Relaxed surfaces of Au7Pd8In3 (Cmmm)

Miller indices refer to the conventional cell with roughly a = 12.2 Å, b = 12.2 Å, c = 4.0 Å. A slab's termination, or an adsorbate's site, needn't be the most stable one. Unless it was free, the lattice is the bulk crystal's, which may come from another functional.

A (331) slab (35 Au, 15 In and 40 Pd atoms), relaxed in r2SCAN+rVV10:
90
Lattice="8.7737 0 0 -0.2445 14.4645 0 0 0 23.7586" pbc="T T F"
Au 8.556 11.397 7.143
In 6.991 13.854 7.067
In 4.28 4.172 7.185
Au 7.247 4.197 7.194
In 1.344 8.925 7.189
Au 4.263 9.017 7.215
Au 7.118 8.986 7.23
Au 1.238 13.807 7.161
Au 4.08 13.826 7.242
Pd 8.687 1.72 7.327
Pd 2.859 1.783 7.307
Pd 5.767 1.777 7.258
Au 1.329 4.187 7.259
Pd 2.822 6.569 7.327
Pd 5.708 6.561 7.318
Pd 8.661 6.607 7.318
Pd 2.664 11.353 7.305
Pd 5.673 11.446 7.28
Pd 5.905 0.009 9.512
In 7.199 2.453 9.487
Pd 5.748 4.83 9.54
Pd -0.103 9.662 9.526
Au -0.231 14.445 9.543
Au 1.447 2.43 9.573
Au 4.325 2.401 9.583
Pd 2.873 4.825 9.558
Pd 8.662 4.8 9.613
Au 1.331 7.23 9.609
In 4.271 7.231 9.565
Au 7.216 7.269 9.573
Pd 2.8 9.613 9.575
Pd 5.688 9.632 9.585
In 1.334 11.996 9.574
Au 7.118 12.034 9.567
Au 4.224 12.067 9.552
Pd 2.649 14.429 9.59
Pd 5.875 3.069 11.837
In 7.189 5.505 11.827
Pd -0.122 12.71 11.824
In 1.585 0.592 11.931
Au 4.459 0.643 11.861
Au 7.328 0.626 11.876
Au 0 3.049 11.879
Pd 2.899 3.029 11.922
Au 1.446 5.472 11.883
Au 4.314 5.455 11.898
Pd -0.122 7.852 11.935
Pd 2.855 7.883 11.874
Pd 5.738 7.897 11.874
Au 1.32 10.262 11.893
In 4.265 10.281 11.879
Au 7.21 10.3 11.866
Pd 2.792 12.666 11.885
Pd 5.674 12.679 11.885
Pd 0.112 1.298 14.146
Au 7.198 13.333 14.15
Pd 3.026 1.267 14.219
Pd 5.901 1.273 14.201
Au 4.449 3.696 14.175
Au 7.327 3.668 14.186
Au -0.014 6.117 14.215
Pd 2.868 6.089 14.246
Pd 5.881 6.134 14.168
Au 1.412 8.528 14.192
Au 4.305 8.495 14.207
In 7.195 8.566 14.184
Pd -0.142 10.9 14.232
Pd 2.841 10.93 14.174
Pd 5.73 10.95 14.184
Au 1.314 13.293 14.186
In 4.258 13.331 14.193
In 1.575 3.645 14.271
Pd 0.087 4.377 16.432
Pd -0.132 13.955 16.44
Pd 2.821 14.002 16.44
Pd 5.707 13.993 16.431
Au 7.445 1.911 16.499
Pd 3.006 4.321 16.5
Pd 5.915 4.315 16.451
Au 4.45 6.736 16.517
Pd 2.856 9.117 16.479
Pd 5.865 9.21 16.454
Au 4.267 11.545 16.544
Au 1.411 11.576 16.529
Au 1.526 1.901 16.565
In 4.493 1.926 16.574
Au 7.291 6.755 16.598
Au -0.027 9.166 16.616
In 7.185 11.637 16.57
In 1.538 6.708 16.692

A (100) slab (14 Au, 6 In and 16 Pd atoms), relaxed in r2SCAN+rVV10 with the first 12 atoms held:
36
Lattice="3.8341 0 0 0 12.2338 0 0 0 24.869" pbc="T T F"
Au 0 0 11.409
Au 1.917 2.067 11.409
Pd 0 4.1 11.409
In 1.917 6.117 11.409
Pd 0 8.134 11.409
Au 1.917 10.166 11.409
Pd 0 1.986 13.511
Au 1.917 4.041 13.497
Pd 0 6.117 13.46
Au 1.917 8.192 13.497
Pd 0 10.248 13.511
In 1.917 0 13.614
Au 1.917 2.113 7.212
In 1.917 6.117 7.211
Au 1.917 10.121 7.212
Pd 0 0 7.253
Pd 0 4.153 7.347
Pd 0 8.081 7.347
In 1.917 0 9.166
Pd 0 1.994 9.308
Au 1.917 4.063 9.349
Au 1.917 8.171 9.349
Pd 0 10.239 9.308
Pd 0 6.117 9.357
In 1.917 6.117 15.509
Pd 0 0 15.634
Au 1.917 2.07 15.592
Pd 0 4.127 15.602
Pd 0 8.107 15.602
Au 1.917 10.164 15.592
Pd 0 1.99 17.598
Pd 0 10.244 17.598
In 1.917 0 17.745
Au 1.917 4.044 17.685
Au 0 6.117 17.686
Au 1.917 8.19 17.685

A (221) slab (28 Au, 12 In and 32 Pd atoms), relaxed in r2SCAN+rVV10 with the first 30 atoms held:
72
Lattice="8.7737 0 0 -0.2445 11.6499 0 0 0 25.4484" pbc="T T F"
Pd -0.123 6.951 10.536
Pd 2.795 6.901 10.58
Pd 5.671 6.913 10.569
Au 4.215 9.303 11.026
In 1.336 9.231 11.089
Au 7.088 9.272 11.053
Au 0 0 11.521
Pd 5.883 0.031 11.494
Pd 2.647 11.619 11.548
Au 4.315 2.347 12.015
Au 1.441 2.378 11.988
In 7.193 2.419 11.952
Pd 2.858 4.736 12.472
Pd 5.735 4.749 12.462
Pd 8.652 4.699 12.506
Au 7.209 7.111 12.943
Au 1.321 7.063 12.985
In 4.265 7.087 12.964
Pd -0.123 9.475 13.422
Pd 2.795 9.425 13.466
Pd 5.671 9.437 13.455
Au 7.332 0.146 13.94
Au 4.459 0.177 13.913
In 1.58 0.105 13.976
Au 0 2.524 14.407
Pd 2.891 2.493 14.434
Pd 5.883 2.555 14.38
In 7.193 4.943 14.839
Au 1.441 4.901 14.875
Au 4.315 4.871 14.902
Au 1.317 2.198 7.336
In 4.263 2.167 7.283
Au 7.239 2.226 7.305
Pd 2.819 4.471 7.788
Pd 5.687 4.462 7.787
Pd 8.659 4.54 7.772
In 1.336 6.776 8.097
Au 4.243 6.843 8.135
Au 7.102 6.816 8.144
Au 8.557 9.142 8.561
Pd 2.649 9.077 8.706
Pd 5.658 9.157 8.678
In 6.993 11.502 8.91
Au 1.223 11.484 8.975
Au 4.084 11.464 9.04
Pd 2.866 2.172 9.622
Pd 5.743 2.172 9.608
Pd 8.659 2.125 9.67
Au 1.327 4.555 10.131
In 4.261 4.56 10.107
Au 7.209 4.599 10.101
Pd 2.856 7.266 15.344
Pd -0.137 7.212 15.382
Pd 5.739 7.28 15.355
Au 1.31 9.596 15.803
In 4.269 9.647 15.813
Au 7.206 9.644 15.779
Pd 5.919 0.327 16.341
Pd 0.094 0.367 16.328
Pd 2.996 0.324 16.389
Au 4.458 2.652 16.808
Au 7.311 2.645 16.887
In 1.535 2.574 16.983
Pd 2.86 4.938 17.24
Pd 5.888 5.045 17.211
Au -0.023 4.974 17.365
Au 4.282 7.25 17.781
Au 1.42 7.298 17.763
In 7.197 7.38 17.808
Pd 2.84 9.611 18.042
Pd -0.111 9.603 18.084
Pd 5.72 9.625 18.054
